Relaxed structures from a DFT study of Re on Mo's site beside an adatom of H in free-standing monolayer 2H-MoTe2

They can include metastable forms and reference structures, such as a clean host or a free molecule. Learned potentials proposed many of the starting structures, and made any amorphous part.

A slab (HMo35ReTe72, charge +1, net moment 1 μB), relaxed in r2SCAN+rVV10:
109
Lattice="21.2375 0 0 -10.6187 18.3922 0 0 0 20" pbc="T T F"
Te 7.073 2.045 8.174
Te 10.624 2.046 8.172
Te 14.173 2.04 8.206
Te 0.001 2.104 8.159
Te 3.532 2.056 8.173
Te -1.766 5.126 8.189
Te 1.779 5.123 8.182
Te 5.313 5.113 8.158
Te 8.85 5.105 8.165
Te 12.391 5.101 8.177
Te 15.931 5.108 8.183
Te -3.534 8.176 8.175
Te 0.006 8.186 8.162
Te 3.544 8.179 8.164
Te 7.08 8.167 8.165
Te 10.62 8.165 8.16
Te 14.162 8.167 8.167
Te -5.302 11.234 8.161
Te -1.764 11.246 8.166
Te 1.774 11.245 8.169
Te 5.311 11.233 8.17
Te 8.842 11.227 8.181
Te 12.396 11.227 8.176
Te -7.071 14.291 8.153
Te -3.544 14.313 8.179
Te 0.007 14.314 8.171
Te 3.552 14.309 8.197
Te 7.072 14.289 8.18
Te 10.622 14.267 8.162
Te -5.329 17.375 8.161
Te -1.772 17.378 8.17
Te 1.782 17.378 8.193
Te 17.714 2.042 8.257
Te -8.912 17.371 8.276
Te 5.346 17.376 8.251
Te 8.909 17.366 8.328
Mo 3.558 0.026 9.973
Mo 10.613 0.009 9.972
Mo 14.16 0.001 10.011
Re 0.014 0.204 10.014
Mo -1.723 3.099 10.009
Mo 1.756 3.075 9.984
Mo 5.301 3.082 9.964
Mo 8.852 3.065 9.964
Mo 12.388 3.061 9.982
Mo 15.924 3.093 10.009
Mo -3.542 6.138 9.979
Mo 3.558 6.14 9.964
Mo 7.078 6.124 9.96
Mo 10.617 6.129 9.963
Mo 14.161 6.131 9.971
Mo 0.008 6.158 9.972
Mo -5.308 9.197 9.963
Mo -1.759 9.203 9.964
Mo 1.773 9.199 9.962
Mo 5.311 9.192 9.963
Mo 8.852 9.177 9.963
Mo 12.389 9.178 9.961
Mo 3.545 12.249 9.972
Mo 10.621 12.24 9.972
Mo -7.058 12.259 9.964
Mo -3.539 12.256 9.961
Mo 0.003 12.269 9.964
Mo 7.064 12.252 9.981
Mo 8.859 15.195 10.006
Mo 12.395 15.217 9.981
Mo -5.332 15.336 9.965
Mo -1.763 15.336 9.964
Mo 1.768 15.329 9.98
Mo 5.328 15.307 10.01
Mo -3.555 18.385 9.963
Mo 17.71 0.012 10.1
Te -3.543 14.309 11.747
Te 9.044 17.286 11.733
Te -8.864 17.362 11.705
Te 7.074 2.045 11.752
Te 10.607 2.048 11.771
Te 0.029 2.124 11.847
Te 3.55 2.059 11.773
Te 14.143 2.058 11.797
Te 17.711 2.193 11.814
Te 1.789 5.139 11.762
Te 5.317 5.115 11.766
Te 8.847 5.107 11.758
Te 12.381 5.115 11.764
Te -1.753 5.169 11.784
Te 15.917 5.152 11.79
Te -3.535 8.194 11.762
Te 0.009 8.197 11.768
Te 3.544 8.18 11.761
Te 7.08 8.164 11.757
Te 10.62 8.165 11.762
Te 14.159 8.178 11.762
Te -5.3 11.235 11.763
Te -1.767 11.247 11.759
Te 1.766 11.237 11.761
Te 5.304 11.218 11.772
Te 8.848 11.211 11.76
Te 12.404 11.218 11.754
Te 10.649 14.231 11.811
Te -7.055 14.28 11.787
Te -0.008 14.305 11.768
Te 3.522 14.276 11.777
Te 7.073 14.254 11.821
Te 5.216 17.301 11.822
Te -5.317 17.372 11.771
Te -1.783 17.375 11.761
Te 1.738 17.368 11.782
H 7.154 18.382 11.828

A slab (HMo35ReTe72, charge +1, net moment 1 μB), relaxed in r2SCAN+rVV10:
109
Lattice="21.2375 0 0 -10.6187 18.3922 0 0 0 20" pbc="T T F"
Te 10.63 2.049 8.145
Te 1.779 5.126 8.147
Te 8.862 5.116 8.141
Te 3.543 8.179 8.145
Te 7.09 8.181 8.145
Te 1.761 11.234 8.148
Te 5.305 11.234 8.149
Te -0.009 14.3 8.148
Te -5.291 17.37 8.147
Te -1.764 17.37 8.145
Te 1.763 17.369 8.149
Te 7.096 2.047 8.159
Te 14.165 2.046 8.163
Te 17.704 2.03 8.202
Te 3.573 2.063 8.159
Te -1.759 5.072 8.187
Te 5.321 5.122 8.159
Te 12.399 5.113 8.153
Te 15.938 5.097 8.18
Te -3.543 8.16 8.165
Te -0.005 8.156 8.173
Te 10.628 8.18 8.153
Te 14.16 8.175 8.156
Te -5.323 11.243 8.165
Te -1.781 11.233 8.152
Te 8.855 11.243 8.164
Te 12.383 11.253 8.18
Te -7.106 14.332 8.187
Te -3.558 14.309 8.174
Te 3.531 14.3 8.156
Te 7.066 14.289 8.182
Te 10.61 14.317 8.202
Te 5.29 17.366 8.183
Te 8.808 17.347 8.259
Te 0.041 1.968 8.352
Te -8.895 17.443 8.352
Mo 10.618 0.003 9.942
Mo 8.869 3.076 9.942
Mo 12.394 3.069 9.95
Mo 7.099 6.142 9.942
Mo 10.625 6.134 9.945
Mo 1.777 9.195 9.947
Mo 5.312 9.193 9.942
Mo 8.855 9.198 9.95
Mo -0.009 12.256 9.945
Mo 3.532 12.254 9.946
Mo -1.767 15.333 9.947
Mo 1.76 15.323 9.946
Mo 14.133 0.003 9.96
Mo 3.675 0.063 9.995
Mo 5.334 3.08 9.958
Mo 15.926 3.051 9.981
Mo 19.439 3.067 10.022
Mo 1.893 3.152 9.995
Mo -3.526 6.122 9.971
Mo 0.014 6.106 9.973
Mo 14.16 6.135 9.957
Mo 3.54 6.15 9.952
Mo -1.779 9.195 9.955
Mo 12.394 9.195 9.957
Mo 15.923 9.192 9.957
Mo 7.069 12.237 9.96
Mo -7.08 12.277 9.972
Mo -3.545 12.254 9.955
Mo 10.605 12.266 9.982
Mo 5.286 15.313 9.971
Mo 8.814 15.286 10.016
Mo 12.376 15.301 10.022
Mo -5.325 15.351 9.973
Mo -3.523 18.382 9.952
Mo 7.027 18.382 10.016
Re 10.458 18.3 10.155
Te 10.623 2.047 11.741
Te 0.073 2.137 11.749
Te 7.113 2.051 11.739
Te 5.334 5.134 11.739
Te 8.86 5.115 11.742
Te 12.388 5.112 11.746
Te 0.002 8.179 11.743
Te 3.549 8.188 11.747
Te 7.085 8.175 11.741
Te 10.622 8.171 11.746
Te 1.76 11.236 11.742
Te 5.291 11.219 11.747
Te -3.534 14.304 11.743
Te -0.008 14.298 11.742
Te -8.733 17.386 11.749
Te -1.753 17.371 11.747
Te 1.743 17.364 11.747
Te 14.136 2.045 11.762
Te 17.666 2.047 11.812
Te 3.615 2.088 11.807
Te -1.767 5.127 11.792
Te 15.923 5.114 11.759
Te 1.804 5.17 11.8
Te -3.542 8.177 11.756
Te 14.159 8.174 11.757
Te -5.308 11.235 11.756
Te -1.772 11.238 11.75
Te 8.839 11.219 11.762
Te 12.39 11.232 11.759
Te 7.018 14.238 11.781
Te -7.062 14.298 11.792
Te 3.508 14.286 11.752
Te 10.606 14.276 11.812
Te 5.221 17.35 11.781
Te -5.24 17.369 11.8
H 10.385 18.263 11.82
Te 8.601 17.227 11.859

A slab (HMo35ReTe72, charge +2), relaxed in HSE06:
109
Lattice="21.0747 0 0 -10.5374 18.2512 0 0 0 20" pbc="T T F"
Te 0.002 2.009 8.218
Te 3.522 2.036 8.172
Te 7.031 2.033 8.166
Te 10.542 2.033 8.177
Te 14.053 2.029 8.209
Te -1.753 5.055 8.194
Te 1.761 5.062 8.176
Te 5.276 5.072 8.164
Te 8.784 5.071 8.166
Te 12.293 5.067 8.179
Te 15.802 5.068 8.189
Te -3.512 8.102 8.178
Te 0.004 8.105 8.169
Te 3.519 8.107 8.167
Te 7.029 8.11 8.163
Te 10.538 8.11 8.166
Te 14.048 8.109 8.168
Te 12.293 11.15 8.168
Te -5.272 11.153 8.169
Te -1.754 11.152 8.168
Te 1.762 11.152 8.169
Te 5.278 11.154 8.178
Te 8.781 11.152 8.178
Te -7.034 14.202 8.177
Te -3.514 14.199 8.169
Te 0.007 14.201 8.178
Te 3.523 14.199 8.195
Te 7.029 14.2 8.203
Te 10.534 14.187 8.183
Te -5.27 17.243 8.168
Te -1.755 17.244 8.172
Te 1.762 17.245 8.195
Te -8.794 17.251 8.208
Te 17.554 2.021 8.255
Te 5.282 17.246 8.26
Te 8.784 17.249 8.282
Re 0.026 0.011 10.007
Mo 3.517 0.011 9.968
Mo 7.019 0.007 9.958
Mo 10.531 0.008 9.97
Mo 14.037 0.008 10.013
Mo -1.737 3.038 10.01
Mo 1.764 3.033 9.978
Mo 5.276 3.047 9.959
Mo 8.782 3.046 9.96
Mo 12.291 3.045 9.981
Mo 15.792 3.065 10.01
Mo 0.01 6.08 9.967
Mo 3.519 6.075 9.958
Mo 7.028 6.085 9.956
Mo 10.536 6.086 9.96
Mo 14.046 6.09 9.969
Mo 17.562 6.075 9.977
Mo -1.752 9.121 9.958
Mo 1.761 9.12 9.956
Mo 5.276 9.119 9.958
Mo 8.783 9.121 9.959
Mo 12.293 9.124 9.958
Mo 15.802 9.124 9.959
Mo -3.514 12.168 9.956
Mo 0.003 12.165 9.959
Mo 3.516 12.159 9.968
Mo 7.032 12.168 9.978
Mo 10.544 12.161 9.968
Mo 14.043 12.17 9.96
Mo -5.274 15.218 9.96
Mo -1.758 15.215 9.96
Mo 1.759 15.212 9.978
Mo 5.274 15.193 10.012
Mo 8.799 15.181 10.007
Mo 12.282 15.215 9.977
Mo 17.562 0.013 10.102
Te 5.279 5.074 11.75
Te 8.78 5.074 11.75
Te 3.518 8.107 11.745
Te -5.269 11.155 11.746
Te -1.757 11.153 11.746
Te -3.514 14.195 11.746
H 17.461 0.044 11.837
Te 0.035 2.025 11.779
Te 3.54 2.039 11.763
Te 7.03 2.033 11.75
Te 10.523 2.035 11.762
Te 14.022 2.049 11.796
Te 17.556 2.186 11.822
Te -1.736 5.104 11.774
Te 1.772 5.077 11.758
Te 12.282 5.083 11.759
Te 15.788 5.115 11.782
Te -3.512 8.122 11.751
Te 0.007 8.118 11.75
Te 7.028 8.106 11.75
Te 10.537 8.11 11.75
Te 14.045 8.123 11.754
Te 1.753 11.142 11.75
Te 5.27 11.136 11.756
Te 8.789 11.135 11.757
Te 12.301 11.142 11.754
Te -7.017 14.193 11.753
Te -0.01 14.189 11.753
Te 3.488 14.159 11.776
Te 7.032 14.162 11.796
Te 10.565 14.154 11.784
Te -8.749 17.242 11.761
Te -5.259 17.239 11.755
Te -1.768 17.239 11.752
Te 1.713 17.234 11.778
Te 5.137 17.157 11.824
Te 8.905 17.178 11.781

A slab (HMo35ReTe72, charge +2), relaxed in HSE06:
109
Lattice="21.0747 0 0 -10.5374 18.2512 0 0 0 20" pbc="T T F"
Te 3.518 2.03 8.214
Te 7.026 2.033 8.192
Te 10.538 2.032 8.179
Te 14.05 2.033 8.192
Te 17.558 2.03 8.214
Te -1.758 5.062 8.204
Te 1.76 5.063 8.204
Te 5.274 5.067 8.193
Te 8.784 5.07 8.179
Te 12.293 5.07 8.179
Te 15.802 5.067 8.193
Te -3.516 8.107 8.185
Te 0.001 8.102 8.194
Te 3.518 8.107 8.185
Te 7.03 8.109 8.178
Te 10.538 8.109 8.18
Te 14.046 8.109 8.178
Te -5.274 11.152 8.185
Te -1.758 11.152 8.182
Te 1.76 11.152 8.182
Te 5.276 11.152 8.186
Te 8.786 11.15 8.192
Te 12.29 11.15 8.192
Te -7.031 14.196 8.205
Te -3.519 14.2 8.193
Te 0.001 14.198 8.183
Te 3.521 14.2 8.194
Te 7.033 14.196 8.205
Te 10.538 14.19 8.215
Te -5.273 17.243 8.205
Te -1.757 17.243 8.185
Te 1.759 17.243 8.185
Te 5.275 17.243 8.206
Te 0.001 2 8.306
Te -8.804 17.25 8.305
Te 8.806 17.251 8.306
Mo 3.538 0.016 10.027
Mo 7.028 0.005 9.983
Mo 10.538 0.007 9.972
Mo 14.049 0.005 9.984
Mo 17.538 0.016 10.027
Mo 5.275 3.044 9.994
Mo 8.786 3.045 9.973
Mo 12.291 3.045 9.974
Mo 15.802 3.044 9.994
Mo 1.785 3.056 10.026
Mo 19.291 3.056 10.027
Mo 0.001 6.073 9.992
Mo 3.517 6.082 9.983
Mo 7.031 6.086 9.973
Mo 10.538 6.083 9.97
Mo 14.045 6.085 9.973
Mo 17.559 6.083 9.983
Mo -1.76 9.123 9.974
Mo 1.762 9.123 9.974
Mo 5.277 9.121 9.972
Mo 8.783 9.12 9.974
Mo 12.294 9.12 9.973
Mo 15.8 9.121 9.971
Mo -3.516 12.165 9.974
Mo 0.001 12.167 9.97
Mo 3.517 12.165 9.974
Mo 7.03 12.164 9.984
Mo 10.538 12.161 9.994
Mo 14.047 12.164 9.983
Mo -5.276 15.213 9.993
Mo -1.756 15.214 9.974
Mo 1.757 15.214 9.974
Mo 5.278 15.213 9.993
Mo 8.783 15.179 10.027
Mo 12.293 15.179 10.027
Re 0.002 -0.001 10.139
H 0.003 -0.001 11.822
Te 7.046 2.035 11.773
Te 10.538 2.032 11.765
Te 14.031 2.035 11.773
Te 3.552 2.05 11.818
Te 17.524 2.05 11.819
Te 0.001 2.18 11.814
Te -1.773 5.112 11.797
Te 1.775 5.112 11.797
Te 5.286 5.083 11.772
Te 8.788 5.073 11.764
Te 12.289 5.073 11.764
Te 15.791 5.083 11.772
Te -3.519 8.12 11.765
Te 0.001 8.123 11.765
Te 3.521 8.12 11.765
Te 7.03 8.109 11.766
Te 10.538 8.105 11.763
Te 14.047 8.109 11.765
Te -5.264 11.142 11.765
Te 5.266 11.142 11.765
Te 8.778 11.132 11.773
Te 12.298 11.132 11.773
Te -1.755 11.154 11.762
Te 1.756 11.154 11.762
Te 10.538 14.149 11.818
Te -6.996 14.158 11.797
Te -3.502 14.189 11.766
Te 0.001 14.194 11.761
Te 3.503 14.189 11.767
Te 6.998 14.158 11.797
Te -8.648 17.16 11.816
Te -5.222 17.231 11.796
Te -1.744 17.239 11.766
Te 1.746 17.239 11.766
Te 5.224 17.231 11.797
Te 8.651 17.162 11.815

A slab (HMo35ReTe72, charge +1, net moment 1 μB), relaxed in HSE06:
109
Lattice="21.0747 0 0 -10.5374 18.2512 0 0 0 20" pbc="T T F"
Te 3.502 2.041 8.178
Te 7.017 2.029 8.179
Te 10.542 2.03 8.174
Te 14.066 2.024 8.21
Te -0.001 2.099 8.156
Te -1.755 5.091 8.194
Te 1.763 5.088 8.187
Te 5.27 5.074 8.16
Te 8.781 5.065 8.168
Te 12.296 5.061 8.182
Te 15.808 5.069 8.184
Te -3.509 8.115 8.18
Te 0.004 8.126 8.164
Te 3.515 8.118 8.167
Te 7.024 8.104 8.169
Te 10.537 8.101 8.163
Te 14.053 8.104 8.17
Te -5.263 11.149 8.163
Te 5.267 11.147 8.171
Te 8.771 11.138 8.183
Te 12.3 11.139 8.18
Te -1.753 11.162 8.169
Te 1.758 11.16 8.172
Te -7.021 14.182 8.158
Te -3.52 14.205 8.183
Te 0.006 14.206 8.174
Te 3.525 14.2 8.2
Te 7.017 14.178 8.182
Te 10.54 14.154 8.164
Te -5.289 17.243 8.163
Te -1.759 17.245 8.173
Te 1.769 17.246 8.197
Te 17.578 2.025 8.263
Te -8.846 17.239 8.28
Te 5.306 17.242 8.253
Te 8.842 17.233 8.334
Mo 3.532 0.023 9.97
Mo 10.531 0.01 9.968
Re 0.015 0.219 10.011
Mo 8.785 3.04 9.96
Mo 12.292 3.036 9.978
Mo -1.71 3.079 10.006
Mo 1.736 3.054 9.98
Mo 5.257 3.061 9.961
Mo 15.803 3.072 10.006
Mo 0.005 6.117 9.969
Mo 3.53 6.095 9.96
Mo 7.021 6.075 9.956
Mo 10.534 6.081 9.959
Mo 14.054 6.084 9.967
Mo 17.556 6.092 9.976
Mo -5.27 9.13 9.959
Mo -1.746 9.135 9.96
Mo 1.756 9.13 9.958
Mo 5.268 9.123 9.959
Mo 8.783 9.105 9.958
Mo 12.293 9.105 9.957
Mo 10.536 12.144 9.967
Mo -7.003 12.163 9.96
Mo -3.515 12.162 9.957
Mo 0.001 12.178 9.96
Mo 3.517 12.155 9.967
Mo 7.007 12.154 9.976
Mo 8.793 15.075 10.001
Mo 12.29 15.1 9.978
Mo -5.295 15.223 9.962
Mo -1.75 15.219 9.961
Mo 1.754 15.212 9.976
Mo 5.286 15.193 10.006
Mo -3.529 18.242 9.959
Mo 3.516 18.249 10.008
Mo 17.572 0.008 10.098
Te 7.018 2.029 11.739
Te 1.773 5.104 11.75
Te 8.778 5.067 11.747
Te 3.515 8.119 11.749
Te 7.024 8.1 11.745
Te 8.777 11.122 11.749
Te 12.308 11.13 11.741
Te -1.755 11.164 11.748
Te 1.751 11.153 11.75
Te -3.519 14.202 11.735
Te -8.795 17.23 11.696
Te 8.979 17.15 11.718
Te 3.52 2.043 11.76
Te 10.525 2.032 11.761
Te 14.035 2.043 11.785
Te 0.028 2.12 11.844
Te 17.575 2.175 11.801
Te -1.742 5.134 11.772
Te 5.274 5.077 11.756
Te 12.286 5.076 11.752
Te 15.794 5.113 11.781
Te -3.51 8.133 11.75
Te 0.007 8.138 11.758
Te 10.537 8.102 11.752
Te 14.049 8.116 11.751
Te -5.26 11.15 11.754
Te 5.261 11.131 11.762
Te 7.017 14.142 11.809
Te 10.565 14.116 11.801
Te -7.005 14.172 11.775
Te -0.009 14.197 11.757
Te 3.495 14.166 11.766
Te -5.276 17.24 11.763
Te -1.769 17.242 11.751
Te 1.723 17.236 11.77
Te 5.172 17.165 11.814
H 7.097 18.221 11.828

A slab (HMo35ReTe72), relaxed in HSE06:
109
Lattice="21.0747 0 0 -10.5374 18.2512 0 0 0 20" pbc="T T F"
Te -1.754 5.149 8.112
Te -8.716 17.202 8.128
Te 3.524 2.026 8.167
Te 7.04 2.034 8.165
Te 10.548 2.033 8.191
Te 14.065 2.014 8.225
Te 15.826 5.045 8.224
Te 1.749 5.067 8.177
Te 5.273 5.071 8.18
Te 8.792 5.076 8.177
Te 12.31 5.06 8.206
Te -3.52 8.118 8.189
Te 0.007 8.125 8.177
Te 3.523 8.114 8.169
Te 7.036 8.118 8.179
Te 10.542 8.113 8.189
Te 14.051 8.103 8.183
Te 12.292 11.149 8.185
Te -5.271 11.151 8.177
Te -1.76 11.155 8.165
Te 1.752 11.15 8.167
Te 5.28 11.161 8.196
Te 8.783 11.173 8.206
Te -7.018 14.183 8.186
Te -3.51 14.189 8.164
Te -0.008 14.19 8.178
Te 3.491 14.175 8.197
Te 7.018 14.226 8.241
Te 10.539 14.207 8.215
Te -5.253 17.236 8.178
Te -1.759 17.235 8.165
Te 1.737 17.235 8.208
Te 5.208 17.201 8.244
Te -0.023 1.983 8.291
Te 17.601 1.967 8.356
Te 8.78 17.299 8.372
Mo 7.037 0.008 9.955
Mo 10.503 -0.002 9.973
Mo 5.283 3.028 9.956
Mo 8.782 3.049 9.966
Mo 12.298 3.028 9.997
Mo 15.777 3.045 10.035
Mo 1.806 3.051 9.969
Mo -1.726 3.278 10.002
Mo -3.475 6.098 9.985
Mo -0.011 6.099 9.965
Mo 3.506 6.089 9.957
Mo 7.035 6.088 9.963
Mo 10.54 6.083 9.975
Mo 14.063 6.095 9.987
Mo -1.756 9.143 9.961
Mo 1.769 9.133 9.957
Mo 5.275 9.119 9.967
Mo 8.785 9.129 9.976
Mo 12.302 9.123 9.974
Mo 15.796 9.133 9.97
Mo 3.491 12.145 9.973
Mo -3.509 12.169 9.959
Mo -0.009 12.159 9.96
Mo 7.023 12.179 9.998
Mo 10.561 12.165 9.988
Mo 14.052 12.158 9.97
Mo -8.741 15.238 9.984
Mo -5.252 15.199 9.96
Mo -1.768 15.208 9.959
Mo 1.73 15.189 9.982
Mo 5.196 15.176 10.028
Mo 8.806 15.18 10.037
Re -10.312 18.137 9.998
Mo -7.023 18.238 9.962
Mo 3.462 18.238 10.028
Mo 6.855 18.126 10.165
Te 0.012 2.001 11.693
Te 1.758 5.076 11.749
Te 5.269 5.068 11.736
Te 0.011 8.133 11.742
Te 3.515 8.108 11.749
Te -5.244 17.236 11.738
Te 8.936 17.257 11.747
Te 3.537 2.028 11.756
Te 7.031 2.03 11.751
Te 10.519 2.029 11.764
Te 14.028 2.028 11.816
Te 17.634 2.118 11.766
Te 8.781 5.073 11.757
Te 12.297 5.075 11.765
Te 15.821 5.098 11.781
Te -3.512 8.138 11.754
Te 7.028 8.108 11.757
Te 10.541 8.112 11.76
Te 14.054 8.119 11.77
Te 1.737 11.136 11.757
Te 5.262 11.138 11.761
Te 12.308 11.143 11.769
Te -5.261 11.157 11.755
Te -1.761 11.156 11.753
Te 8.79 11.153 11.768
Te 3.442 14.124 11.79
Te -6.995 14.181 11.755
Te -3.509 14.189 11.753
Te -0.031 14.178 11.755
Te 7.011 14.189 11.803
Te 10.586 14.179 11.791
Te -8.669 17.206 11.832
Te -1.78 17.23 11.757
Te 1.668 17.218 11.779
Te -1.73 5.187 11.853
Te 5.003 17.083 11.888
H 6.764 18.057 11.865

A slab (HMo35ReTe72, charge -1, net moment 1 μB), relaxed in r2SCAN+rVV10:
109
Lattice="21.2375 0 0 -10.6187 18.3922 0 0 0 20" pbc="T T F"
Te -1.771 5.196 8.113
Te -8.766 17.326 8.093
Te 3.548 2.023 8.178
Te 7.095 2.047 8.167
Te 10.636 2.047 8.202
Te 1.759 5.098 8.183
Te 5.313 5.105 8.182
Te 8.864 5.116 8.188
Te 12.411 5.099 8.217
Te 15.953 5.078 8.248
Te -3.547 8.183 8.197
Te 0.008 8.187 8.182
Te 3.554 8.176 8.176
Te 7.095 8.184 8.186
Te 10.627 8.179 8.2
Te 14.161 8.166 8.201
Te -5.31 11.237 8.182
Te -1.772 11.24 8.169
Te 1.77 11.236 8.167
Te 12.387 11.244 8.194
Te 5.331 11.255 8.204
Te 8.857 11.272 8.224
Te -7.076 14.297 8.206
Te -3.534 14.293 8.162
Te -0.007 14.295 8.178
Te 3.527 14.286 8.21
Te 10.614 14.339 8.224
Te 7.09 14.355 8.248
Te -5.283 17.36 8.174
Te -1.77 17.362 8.166
Te 1.742 17.36 8.201
Te -0.04 2 8.31
Te 14.181 2.024 8.251
Te 5.249 17.337 8.269
Te 17.742 1.98 8.383
Te 8.87 17.494 8.447
Mo 7.098 0.002 9.962
Mo 5.327 3.048 9.964
Mo 1.807 3.067 9.977
Mo 8.85 3.068 9.977
Mo 12.396 3.056 10.015
Mo -1.746 3.329 10.021
Mo -0.018 6.149 9.976
Mo 3.536 6.132 9.966
Mo 7.086 6.135 9.974
Mo 10.628 6.132 9.992
Mo 14.17 6.14 10.009
Mo -3.493 6.157 10.005
Mo -5.313 9.21 9.987
Mo -1.767 9.216 9.973
Mo 1.783 9.207 9.965
Mo 5.322 9.195 9.979
Mo 8.855 9.203 9.992
Mo 12.395 9.203 9.993
Mo -0.004 12.25 9.968
Mo 3.519 12.233 9.984
Mo 14.165 12.246 9.985
Mo -3.534 12.264 9.97
Mo 7.081 12.291 10.015
Mo 10.652 12.279 10.007
Mo -5.275 15.316 9.969
Mo -1.781 15.317 9.966
Mo 1.736 15.308 9.991
Mo 5.253 15.286 10.046
Mo -8.82 15.381 9.999
Re -10.276 18.294 10.009
Mo -7.073 18.335 9.969
Mo -0.033 18.379 9.982
Mo 3.456 18.356 10.043
Mo 15.912 3.066 10.068
Mo 8.881 15.309 10.061
Mo 6.873 18.286 10.222
Te 0.002 2.017 11.699
Te 9.033 17.465 11.723
Te 3.562 2.026 11.76
Te 7.084 2.04 11.765
Te 10.601 2.038 11.779
Te 14.137 2.029 11.835
Te 17.791 2.147 11.808
Te 1.771 5.105 11.761
Te 5.307 5.099 11.752
Te 8.848 5.11 11.772
Te 12.394 5.113 11.794
Te 15.95 5.141 11.808
Te -3.534 8.209 11.779
Te 0.015 8.196 11.758
Te 3.544 8.168 11.761
Te 7.083 8.172 11.776
Te 10.624 8.178 11.783
Te 14.164 8.186 11.791
Te -5.297 11.247 11.779
Te -1.77 11.244 11.769
Te 1.753 11.221 11.774
Te 5.307 11.231 11.779
Te 12.405 11.239 11.796
Te 8.863 11.251 11.786
Te 3.469 14.232 11.801
Te -7.049 14.299 11.762
Te -3.531 14.295 11.772
Te -0.032 14.282 11.77
Te 7.078 14.317 11.835
Te 10.666 14.311 11.823
Te 1.665 17.339 11.806
Te -5.274 17.363 11.755
Te -1.793 17.355 11.77
Te -1.739 5.238 11.885
Te 5.021 17.209 11.907
Te -8.715 17.336 11.888
H 6.809 18.216 11.906

A slab (HMo35ReTe72, charge -1, net moment 1 μB), relaxed in r2SCAN+rVV10:
109
Lattice="21.2375 0 0 -10.6187 18.3922 0 0 0 20" pbc="T T F"
Te 3.544 2.068 7.526
Te -8.808 17.326 7.538
Te 7.085 2.041 7.566
Te 10.625 2.037 7.588
Te 14.171 2.031 7.608
Te 17.704 2.042 7.605
Te -1.767 5.141 7.566
Te 1.753 5.095 7.591
Te 5.303 5.11 7.596
Te 8.853 5.11 7.585
Te 12.4 5.105 7.593
Te 15.945 5.117 7.611
Te -3.537 8.189 7.602
Te 0.003 8.175 7.619
Te 3.54 8.175 7.594
Te 7.082 8.177 7.589
Te 10.624 8.176 7.602
Te 14.166 8.177 7.603
Te -5.307 11.248 7.616
Te -1.767 11.244 7.604
Te 1.774 11.241 7.596
Te 5.32 11.245 7.606
Te 12.399 11.236 7.597
Te 8.857 11.251 7.61
Te -7.092 14.3 7.636
Te -3.541 14.3 7.594
Te 0.002 14.299 7.599
Te 3.551 14.303 7.613
Te 7.101 14.321 7.603
Te 10.647 14.32 7.645
Te 5.29 17.348 7.566
Te -5.301 17.361 7.581
Te -1.759 17.358 7.577
Te 1.769 17.362 7.591
Te -0.025 1.948 7.738
Te 8.911 17.415 7.731
Mo 3.506 0.045 9.289
Mo 7.101 0.004 9.36
Mo 17.578 -0.001 9.399
Mo 5.307 3.038 9.363
Mo 1.839 3.067 9.386
Mo 8.846 3.063 9.372
Mo 12.388 3.061 9.385
Mo 15.934 3.071 9.395
Mo -1.832 3.179 9.408
Mo -0.009 6.114 9.398
Mo 3.519 6.132 9.384
Mo 7.085 6.132 9.38
Mo 10.624 6.122 9.384
Mo 14.16 6.134 9.393
Mo -3.512 6.155 9.399
Mo -5.304 9.199 9.401
Mo -1.774 9.209 9.401
Mo 1.785 9.206 9.395
Mo 5.315 9.189 9.39
Mo 8.845 9.194 9.39
Mo 12.396 9.199 9.397
Mo 10.644 12.242 9.401
Mo 14.15 12.245 9.413
Mo -3.528 12.272 9.402
Mo 0.007 12.257 9.396
Mo 3.539 12.253 9.396
Mo 7.083 12.28 9.401
Mo -5.303 15.307 9.396
Mo -1.773 15.325 9.386
Mo 1.765 15.328 9.391
Mo 5.327 15.336 9.402
Mo 8.853 15.293 9.428
Mo -0.003 18.381 9.381
Mo 3.541 18.357 9.392
Mo -8.831 15.384 9.461
Re -10.382 18.214 9.471
Te -0.012 1.989 11.1
Te -5.346 17.404 11.118
Te 8.865 17.412 11.131
Te 3.55 2.011 11.185
Te 7.078 2.036 11.161
Te 10.613 2.039 11.17
Te 14.161 2.033 11.172
Te 17.691 2.043 11.197
Te 1.772 5.088 11.189
Te 5.303 5.089 11.155
Te 8.848 5.099 11.172
Te 12.392 5.1 11.181
Te 15.939 5.115 11.18
Te -1.767 5.15 11.239
Te -3.536 8.187 11.198
Te 0.009 8.175 11.179
Te 3.545 8.166 11.184
Te 7.08 8.164 11.183
Te 10.618 8.165 11.178
Te 14.162 8.171 11.19
Te -5.298 11.24 11.195
Te -1.762 11.247 11.197
Te 1.774 11.239 11.195
Te 5.315 11.235 11.184
Te 8.851 11.236 11.186
Te 12.392 11.224 11.211
Te -7.054 14.29 11.207
Te -3.533 14.315 11.196
Te -0.002 14.307 11.183
Te 3.541 14.303 11.179
Te 7.078 14.307 11.218
Te 10.621 14.278 11.214
Te -1.779 17.372 11.175
Te 1.758 17.367 11.185
Te 5.278 17.352 11.232
Te -8.871 17.291 11.447
H 11.046 16.607 12.474
